Relaxed structures: P63/mmc BaAgP(0001) on R3m InSe(0001)

6 cells of BaAgP(0001) on 8 of InSe(0001), with [1-100] along [1-210]; the film is strained by +3.6% and +3.6% in the plane and −2.6% along its normal. The learned potential PET-MAD placed the film on the substrate, for up to three pairs of terminations. DFT then relaxed up to 6 Å on each side of the interface, with the rest of the substrate held and the rest of the film rigid, and the same atoms of each slab alone.

The interface (30 Ag, 30 Ba, 48 In, 30 P and 48 Se atoms), relaxed in r2SCAN+rVV10:
186
Lattice="8.044 0 0 0 13.9326 0 0 0 60.48" pbc="T T F"
Se 0.005 0.006 7.336
Se 4.027 0.006 7.336
Se 2.016 3.489 7.336
Se 6.038 3.489 7.336
Se 0.005 6.972 7.336
Se 4.027 6.972 7.336
Se 2.016 10.455 7.336
Se 6.038 10.455 7.336
In 0.005 2.328 8.609
In 4.027 2.328 8.609
In 2.016 5.812 8.609
In 6.038 5.812 8.609
In 0.005 9.295 8.609
In 4.027 9.295 8.609
In 2.016 12.778 8.609
In 6.038 12.778 8.609
In 0 2.322 11.404
In 4.022 2.322 11.404
In 2.011 5.805 11.404
In 6.033 5.805 11.404
In 0 9.288 11.404
In 4.022 9.288 11.404
In 2.011 12.772 11.404
In 6.033 12.772 11.404
Se 0 0 12.675
Se 4.022 0 12.675
Se 2.011 3.483 12.675
Se 6.033 3.483 12.675
Se 0 6.966 12.675
Se 4.022 6.966 12.675
Se 2.011 10.45 12.675
Se 6.033 10.45 12.675
Se 0 2.322 15.779
Se 4.022 2.322 15.779
Se 2.011 5.805 15.779
Se 6.033 5.805 15.779
Se 0 9.288 15.779
Se 4.022 9.288 15.779
Se 2.011 12.772 15.779
Se 6.033 12.772 15.779
In 2.011 1.161 17.049
In 6.033 1.161 17.049
In 0 4.644 17.049
In 4.022 4.644 17.049
In 2.011 8.127 17.049
In 6.033 8.127 17.049
In 0 11.611 17.049
In 4.022 11.611 17.049
In 2.011 1.161 19.837
In 6.033 1.161 19.837
In 0 4.644 19.837
In 4.022 4.644 19.837
In 2.011 8.127 19.837
In 6.033 8.127 19.837
In 0 11.611 19.837
In 4.022 11.611 19.837
Se 0 2.322 21.107
Se 4.022 2.322 21.107
Se 2.011 5.805 21.107
Se 6.033 5.805 21.107
Se 0 9.288 21.107
Se 4.022 9.288 21.107
Se 2.011 12.772 21.107
Se 6.033 12.772 21.107
Se 2.011 1.161 24.211
Se 6.033 1.161 24.211
Se 0 4.644 24.211
Se 4.022 4.644 24.211
Se 2.011 8.127 24.211
Se 6.033 8.127 24.211
Se 0 11.611 24.211
Se 4.022 11.611 24.211
In 2.015 3.485 25.439
In 8.039 6.969 25.45
In 2.013 10.452 25.44
In 8.037 0.001 25.46
In 6.026 3.479 25.489
In 4.028 6.96 25.491
In 6.03 10.444 25.497
In 4.028 13.929 25.485
In 7.993 0.002 28.24
In 2.025 3.521 28.202
In 8.009 7.007 28.213
In 2.055 10.517 28.2
In 6.004 3.416 28.298
In 4.206 6.88 28.289
In 5.944 10.367 28.312
In 4.099 13.916 28.288
Se 2.097 8.123 29.353
Se 2.012 1.15 29.501
Se 8.041 4.67 29.497
Se 8.019 11.572 29.479
Se 3.999 4.586 29.623
Se 3.985 11.629 29.64
Se 6.063 1.14 29.653
Se 6.116 8.12 29.717
Ba 1.615 3.371 32.217
Ba 1.549 12.768 32.232
Ba 0.926 8.049 32.424
Ag 5.987 9.185 33.502
Ag 6.728 3.426 33.926
Ag 6.625 12.838 33.912
P 0.176 1.114 34.017
Ag 2.925 5.726 34.042
P 3.869 8.089 34.043
Ag 3.236 10.475 33.96
P 7.994 10.596 34.005
P 0.301 5.533 34.128
Ag 2.956 1.165 34.165
P 4.177 3.45 34.263
P 4.1 12.807 34.289
Ba 5.613 5.903 36.024
Ba 5.566 1.192 36.208
Ba 1.429 12.752 36.233
Ba 1.492 3.453 36.298
Ba 1.449 8.139 36.264
Ba 5.513 10.541 36.361
Ag 0.139 1.182 38.423
P 2.821 1.182 38.423
Ag 4.161 3.504 38.423
P 6.843 3.504 38.423
Ag 0.139 5.826 38.423
P 2.821 5.826 38.423
Ag 4.161 8.148 38.423
P 6.843 8.148 38.423
Ag 0.139 10.47 38.423
P 2.821 10.47 38.423
Ag 4.161 12.792 38.423
P 6.843 12.792 38.423
Ba 5.502 1.182 40.582
Ba 1.48 3.504 40.582
Ba 5.502 5.826 40.582
Ba 1.48 8.148 40.582
Ba 5.502 10.47 40.582
Ba 1.48 12.792 40.582
P 0.139 1.182 42.741
Ag 2.821 1.182 42.741
P 4.161 3.504 42.741
Ag 6.843 3.504 42.741
P 0.139 5.826 42.741
Ag 2.821 5.826 42.741
P 4.161 8.148 42.741
Ag 6.843 8.148 42.741
P 0.139 10.47 42.741
Ag 2.821 10.47 42.741
P 4.161 12.792 42.741
Ag 6.843 12.792 42.741
Ba 5.502 1.182 44.9
Ba 1.48 3.504 44.9
Ba 5.502 5.826 44.9
Ba 1.48 8.148 44.9
Ba 5.502 10.47 44.9
Ba 1.48 12.792 44.9
Ag 0.139 1.182 47.058
P 2.821 1.182 47.058
Ag 4.161 3.504 47.058
P 6.843 3.504 47.058
Ag 0.139 5.826 47.058
P 2.821 5.826 47.058
Ag 4.161 8.148 47.058
P 6.843 8.148 47.058
Ag 0.139 10.47 47.058
P 2.821 10.47 47.058
Ag 4.161 12.792 47.058
P 6.843 12.792 47.058
Ba 5.464 1.181 49.188
Ba 5.464 5.825 49.188
Ba 5.464 10.47 49.188
Ba 1.527 3.504 49.25
Ba 1.527 8.148 49.25
Ba 1.527 12.793 49.25
P 0.063 1.183 51.201
P 0.063 5.828 51.201
P 0.063 10.472 51.201
Ag 6.998 3.505 51.297
Ag 6.998 8.15 51.297
Ag 6.998 12.794 51.297
P 4.181 3.503 51.499
P 4.181 8.147 51.499
P 4.181 12.791 51.499
Ag 2.593 1.179 51.57
Ag 2.593 5.823 51.57
Ag 2.593 10.467 51.57
Ba 5.542 1.182 53.128
Ba 5.542 5.827 53.128
Ba 5.542 10.471 53.128

The strained slab of P63/mmc BaAgP(0001) alone (30 Ag, 30 Ba and 30 P atoms), relaxed in r2SCAN+rVV10:
90
Lattice="8.044 0 0 0 13.9326 0 0 0 34.56" pbc="T T F"
Ba 1.569 3.365 6.88
Ba 1.503 12.711 6.93
Ba 1.107 8.057 7.037
Ag 6.073 9.041 8.17
P 0.162 1.092 8.526
Ag 6.689 3.36 8.493
Ag 3.307 10.439 8.547
P 8.016 10.537 8.534
Ag 6.601 12.79 8.505
P 0.281 5.561 8.599
Ag 2.94 5.697 8.64
P 3.9 8.052 8.624
Ag 2.984 1.146 8.723
P 4.149 3.437 8.817
P 4.08 12.784 8.838
Ba 5.623 5.87 10.605
Ba 5.552 1.177 10.796
Ba 1.441 12.752 10.838
Ba 1.48 3.461 10.868
Ba 1.455 8.132 10.856
Ba 5.518 10.531 10.957
Ag 0.14 1.172 12.986
P 2.822 1.172 12.986
Ag 4.162 3.494 12.986
P 6.844 3.494 12.986
Ag 0.14 5.816 12.986
P 2.822 5.816 12.986
Ag 4.162 8.139 12.986
P 6.844 8.139 12.986
Ag 0.14 10.461 12.986
P 2.822 10.461 12.986
Ag 4.162 12.783 12.986
P 6.844 12.783 12.986
Ba 5.503 1.172 15.145
Ba 1.481 3.494 15.145
Ba 5.503 5.816 15.145
Ba 1.481 8.139 15.145
Ba 5.503 10.461 15.145
Ba 1.481 12.783 15.145
P 0.14 1.172 17.303
Ag 2.822 1.172 17.303
P 4.162 3.494 17.303
Ag 6.844 3.494 17.303
P 0.14 5.816 17.303
Ag 2.822 5.816 17.303
P 4.162 8.139 17.303
Ag 6.844 8.139 17.303
P 0.14 10.461 17.303
Ag 2.822 10.461 17.303
P 4.162 12.783 17.303
Ag 6.844 12.783 17.303
Ba 5.503 1.172 19.462
Ba 1.481 3.494 19.462
Ba 5.503 5.816 19.462
Ba 1.481 8.139 19.462
Ba 5.503 10.461 19.462
Ba 1.481 12.783 19.462
Ag 0.14 1.172 21.621
P 2.822 1.172 21.621
Ag 4.162 3.494 21.621
P 6.844 3.494 21.621
Ag 0.14 5.816 21.621
P 2.822 5.816 21.621
Ag 4.162 8.139 21.621
P 6.844 8.139 21.621
Ag 0.14 10.461 21.621
P 2.822 10.461 21.621
Ag 4.162 12.783 21.621
P 6.844 12.783 21.621
Ba 5.465 1.172 23.75
Ba 1.528 3.495 23.813
Ba 5.465 5.816 23.75
Ba 1.528 8.139 23.813
Ba 5.465 10.46 23.75
Ba 1.528 12.783 23.813
P 0.064 1.174 25.764
P 0.064 5.818 25.764
P 0.064 10.462 25.764
Ag 7 3.496 25.86
Ag 7 8.14 25.86
Ag 7 12.784 25.86
Ag 2.594 1.169 26.132
P 4.182 3.493 26.062
Ag 2.594 5.813 26.132
P 4.182 8.138 26.062
Ag 2.594 10.457 26.132
P 4.182 12.782 26.062
Ba 5.544 1.173 27.691
Ba 5.544 5.817 27.691
Ba 5.544 10.461 27.691
